Relaxed point defects in InAlO3 (P63/mmc)

Each is one defect in a periodic cell, named by the atoms that it adds and removes. Nearby atoms may have rearranged, and its site needn't be the most stable one. Unless it was free, the lattice is the bulk crystal's, which may come from another functional.

O in place of one In atom (Al18In17O55, charge -4, atomic moments summing to 0.9 μB), loosely relaxed in r2SCAN:
90
Lattice="9.7529 0 0 4.8765 8.4463 0 0 0 11.8725" pbc="T T T"
In 3.285 5.641 0.034
In 9.755 5.598 0.018
In 8.168 2.701 0.081
O 3.329 1.843 1.047
O 9.769 7.546 1.02
O 6.39 1.796 1.053
O 9.817 1.972 1.126
O 4.892 4.594 1.086
O 11.38 4.608 1.062
O 8.1 4.677 1.054
O 6.661 7.37 1.129
O 12.833 7.399 1.13
O 7.918 2.643 2.815
Al 3.347 1.791 2.924
Al 6.418 1.789 2.948
Al 9.808 1.936 2.913
Al 11.321 4.546 2.913
Al 4.862 4.642 2.944
Al 8.133 4.627 2.908
O 3.257 5.543 2.95
O 9.786 5.854 2.902
Al 6.5 7.469 2.901
Al 13.009 7.451 2.902
Al 9.759 7.588 2.919
O 1.866 2.656 3.041
O 4.884 2.766 3.023
O 6.47 5.564 3.002
O 4.883 8.397 2.99
O 8.157 8.434 2.959
O 11.357 8.434 3.027
O 9.643 3.796 3.172
O 9.715 1.818 4.818
O 4.846 4.652 4.848
O 8.043 4.656 4.834
O 11.418 4.682 4.815
O 12.991 7.433 4.817
O 6.544 7.483 4.822
O 3.33 1.765 4.89
O 6.511 1.843 4.866
O 9.73 7.534 4.861
In 1.641 2.764 5.791
In 9.741 5.591 5.787
In 4.878 8.398 5.837
In 4.888 2.776 5.917
In 6.481 5.602 5.887
In 11.387 8.407 5.905
In 8.132 2.787 5.967
In 3.245 5.586 5.97
In 8.135 8.403 6.032
O 9.793 3.74 6.939
O 1.588 0.924 6.993
O 4.929 0.926 7.035
O 8.142 0.877 7.002
O 3.246 3.678 6.993
O 6.475 3.728 7.011
O 8.144 6.48 6.975
O 11.338 6.525 6.967
O 4.889 6.552 7
O 8.146 8.373 8.741
O 8.153 2.817 8.753
O 11.358 2.812 8.826
O 6.535 5.598 8.823
O 9.757 5.586 8.829
O 12.972 5.586 8.759
O 11.385 8.362 8.827
Al 1.617 0.907 8.89
Al 4.893 0.883 8.881
Al 8.14 0.9 8.906
O 4.879 2.792 8.888
Al 3.23 3.72 8.881
Al 6.522 3.732 8.899
Al 9.76 3.732 8.861
Al 4.878 6.532 8.913
Al 8.145 6.512 8.861
Al 11.366 6.512 8.858
O 4.879 8.403 8.879
O 1.825 0.985 10.646
O 4.87 0.863 10.693
O 7.96 1.051 10.665
O 3.226 3.743 10.729
O 6.55 3.723 10.741
O 9.733 3.734 10.723
O 4.848 6.303 10.671
O 8.158 6.528 10.705
O 11.372 6.487 10.712
In 4.88 2.772 11.737
In 1.598 2.702 11.811
In 6.462 5.657 11.828
In 8.06 8.406 11.848
In 11.459 8.4 11.781
